Relaxed structures: P4/nmm CaHCl(001) on P63/mmc GaSe(0001)

5 cells of CaHCl(001) on 6 of GaSe(0001), with [100] along [11-20]; the film is strained by +2.5% and −1.3% in the plane and −0.8% along its normal. The learned potential PET-MAD placed the film on the substrate, for up to three pairs of terminations. DFT then relaxed up to 6 Å on each side of the interface, with the rest of the substrate held and the rest of the film rigid, and the same atoms of each slab alone.

The interface (30 Ca, 30 Cl, 36 Ga, 30 H and 36 Se atoms), relaxed in r2SCAN+rVV10:
162
Lattice="3.7575 0 0 0 19.5245 0 0 0 56" pbc="T T F"
Se 3.757 2.173 6.777
Se 1.878 5.427 6.777
Se 3.757 8.681 6.777
Se 1.878 11.935 6.777
Se 3.757 15.189 6.777
Se 1.878 18.443 6.777
Ga 1.877 1.087 7.94
Ga 3.755 4.341 7.94
Ga 1.877 7.596 7.94
Ga 3.755 10.85 7.94
Ga 1.877 14.104 7.94
Ga 3.755 17.358 7.94
Ga 1.88 1.085 10.381
Ga 0.001 4.339 10.381
Ga 1.88 7.593 10.381
Ga 0.001 10.847 10.381
Ga 1.88 14.101 10.381
Ga 0.001 17.355 10.381
Se 0 2.169 11.542
Se 1.879 5.423 11.542
Se 0 8.678 11.542
Se 1.879 11.932 11.542
Se 0 15.186 11.542
Se 1.879 18.44 11.542
Se 1.879 1.085 14.802
Se 0 4.339 14.802
Se 1.879 7.593 14.802
Se 0 10.847 14.802
Se 1.879 14.101 14.802
Se 0 17.355 14.802
Ga 0 2.169 15.961
Ga 1.879 5.423 15.961
Ga 0 8.678 15.961
Ga 1.879 11.932 15.961
Ga 0 15.186 15.961
Ga 1.879 18.44 15.961
Ga 0 2.169 18.394
Ga 1.879 5.423 18.394
Ga 0 8.678 18.394
Ga 1.879 11.932 18.394
Ga 0 15.186 18.394
Ga 1.879 18.44 18.394
Se 1.879 1.085 19.554
Se 0 4.339 19.554
Se 1.879 7.593 19.554
Se 0 10.847 19.554
Se 1.879 14.101 19.554
Se 0 17.355 19.554
Se 0 2.169 22.813
Se 1.879 5.423 22.813
Se 0 8.678 22.813
Se 1.879 11.932 22.813
Se 0 15.186 22.813
Se 1.879 18.44 22.813
Ga 1.881 1.086 23.963
Ga 3.756 4.338 23.973
Ga 1.881 7.594 23.982
Ga 3.756 10.848 23.979
Ga 1.881 14.104 23.971
Ga 3.755 17.355 23.959
Ga 1.891 1.083 26.386
Ga 3.752 4.325 26.407
Ga 1.885 7.588 26.427
Ga 3.751 10.851 26.419
Ga 1.892 14.116 26.4
Ga 3.747 17.357 26.375
Se 0.018 15.204 27.549
Se 1.862 18.435 27.52
Se 0.019 2.147 27.552
Se 1.868 5.404 27.569
Se 0.011 8.679 27.587
Se 1.868 11.952 27.563
Cl 2.594 2.904 30.884
Cl 2.65 6.804 30.876
Cl 2.658 10.674 30.882
Cl 2.59 14.578 30.891
Cl 2.688 18.505 30.926
Ca 0.759 0.941 32.033
Ca 0.753 4.846 32.017
Ca 0.764 8.739 32.015
Ca 0.754 12.635 32.022
Ca 0.758 16.542 32.036
H 2.637 0.943 33.312
H 0.748 2.891 33.314
H 2.633 4.845 33.306
H 0.761 6.79 33.311
H 2.64 8.739 33.31
H 0.763 10.69 33.313
H 2.633 12.636 33.309
H 0.747 14.591 33.317
H 2.636 16.54 33.313
H 0.769 18.503 33.324
Ca 2.632 2.89 34.626
Ca 2.638 6.791 34.622
Ca 2.639 10.688 34.623
Ca 2.632 14.591 34.627
Ca 2.641 18.504 34.625
Cl 0.758 0.931 35.664
Cl 0.758 4.835 35.664
Cl 0.758 8.74 35.664
Cl 0.758 12.645 35.664
Cl 0.758 16.55 35.664
Cl 2.636 2.883 37.686
Cl 2.636 6.788 37.686
Cl 2.636 10.693 37.686
Cl 2.636 14.598 37.686
Cl 2.636 18.502 37.686
Ca 0.758 0.93 38.736
Ca 0.758 4.835 38.736
Ca 0.758 8.74 38.736
Ca 0.758 12.645 38.736
Ca 0.758 16.55 38.736
H 2.637 0.931 40.049
H 2.637 4.835 40.049
H 2.637 8.74 40.049
H 2.637 12.645 40.049
H 2.637 16.55 40.049
H 0.758 2.883 40.056
H 0.758 6.788 40.056
H 0.758 10.693 40.056
H 0.758 14.598 40.056
H 0.758 18.502 40.056
Ca 2.636 2.883 41.368
Ca 2.636 6.788 41.368
Ca 2.636 10.693 41.368
Ca 2.636 14.598 41.368
Ca 2.636 18.503 41.368
Cl 0.758 0.931 42.419
Cl 0.758 4.835 42.419
Cl 0.758 8.74 42.419
Cl 0.758 12.645 42.419
Cl 0.758 16.55 42.419
Cl 2.636 2.883 44.442
Cl 2.636 6.788 44.442
Cl 2.636 10.693 44.442
Cl 2.636 14.598 44.442
Cl 2.636 18.502 44.442
Ca 0.755 0.933 45.488
Ca 0.755 4.838 45.488
Ca 0.755 8.743 45.488
Ca 0.755 12.648 45.488
Ca 0.755 16.553 45.488
H 2.635 0.932 46.788
H 0.757 2.886 46.795
H 2.635 4.837 46.788
H 0.757 6.79 46.795
H 2.635 8.742 46.788
H 0.757 10.695 46.795
H 2.635 12.647 46.788
H 0.757 14.6 46.795
H 2.635 16.552 46.788
H 0.757 18.505 46.795
Ca 2.638 2.885 48.096
Ca 2.638 6.79 48.096
Ca 2.638 10.695 48.096
Ca 2.638 14.6 48.096
Ca 2.638 18.505 48.096
Cl 0.758 0.936 49.234
Cl 0.758 4.841 49.234
Cl 0.758 8.746 49.234
Cl 0.758 12.65 49.234
Cl 0.758 16.555 49.234

The strained slab of P4/nmm CaHCl(001) alone (30 Ca, 30 Cl and 30 H atoms), relaxed in r2SCAN+rVV10:
90
Lattice="3.7575 0 0 0 19.5245 0 0 0 32" pbc="T T F"
Cl 2.634 2.888 6.821
Cl 2.634 6.791 6.818
Cl 2.636 10.699 6.819
Cl 2.633 14.605 6.816
Cl 2.642 18.51 6.819
Ca 0.757 0.93 7.962
Ca 0.759 4.836 7.957
Ca 0.757 8.743 7.956
Ca 0.758 12.649 7.958
Ca 0.758 16.554 7.958
H 2.634 0.932 9.259
H 0.758 2.881 9.265
H 2.636 4.837 9.258
H 0.759 6.788 9.262
H 2.634 8.742 9.256
H 0.758 10.694 9.263
H 2.634 12.649 9.256
H 0.758 14.597 9.266
H 2.636 16.555 9.257
H 0.757 18.505 9.262
Ca 2.637 2.884 10.566
Ca 2.639 6.79 10.565
Ca 2.638 10.694 10.565
Ca 2.639 14.598 10.566
Ca 2.638 18.504 10.567
Cl 0.757 0.928 11.614
Cl 0.757 4.833 11.614
Cl 0.757 8.738 11.614
Cl 0.757 12.643 11.614
Cl 0.757 16.547 11.614
Cl 2.636 2.88 13.636
Cl 2.636 6.785 13.636
Cl 2.636 10.69 13.636
Cl 2.636 14.595 13.636
Cl 2.636 18.5 13.636
Ca 0.758 0.928 14.686
Ca 0.758 4.833 14.686
Ca 0.758 8.738 14.686
Ca 0.758 12.642 14.686
Ca 0.758 16.547 14.686
H 2.636 0.928 15.999
H 0.758 2.88 16.006
H 2.636 4.833 15.999
H 0.758 6.785 16.006
H 2.636 8.738 15.999
H 0.758 10.69 16.006
H 2.636 12.643 15.999
H 0.758 14.595 16.006
H 2.636 16.547 15.999
H 0.758 18.5 16.006
Ca 2.636 2.88 17.318
Ca 2.636 6.785 17.318
Ca 2.636 10.69 17.318
Ca 2.636 14.595 17.318
Ca 2.636 18.5 17.318
Cl 0.757 0.928 18.369
Cl 0.757 4.833 18.369
Cl 0.757 8.738 18.369
Cl 0.757 12.643 18.369
Cl 0.757 16.547 18.369
Cl 2.636 2.88 20.392
Cl 2.636 6.785 20.392
Cl 2.636 10.69 20.392
Cl 2.636 14.595 20.392
Cl 2.636 18.5 20.392
Ca 0.755 0.93 21.438
Ca 0.755 4.835 21.438
Ca 0.755 8.74 21.438
Ca 0.755 12.645 21.438
Ca 0.755 16.55 21.438
H 2.634 0.93 22.738
H 0.756 2.883 22.745
H 2.634 4.835 22.738
H 0.756 6.788 22.745
H 2.634 8.739 22.738
H 0.756 10.693 22.745
H 2.634 12.644 22.738
H 0.756 14.598 22.745
H 2.634 16.549 22.738
H 0.756 18.503 22.745
Ca 2.638 2.883 24.046
Ca 2.638 6.788 24.046
Ca 2.638 10.693 24.046
Ca 2.638 14.597 24.046
Ca 2.638 18.502 24.046
Cl 0.758 0.933 25.184
Cl 0.758 4.838 25.184
Cl 0.758 8.743 25.184
Cl 0.758 12.648 25.184
Cl 0.758 16.553 25.184
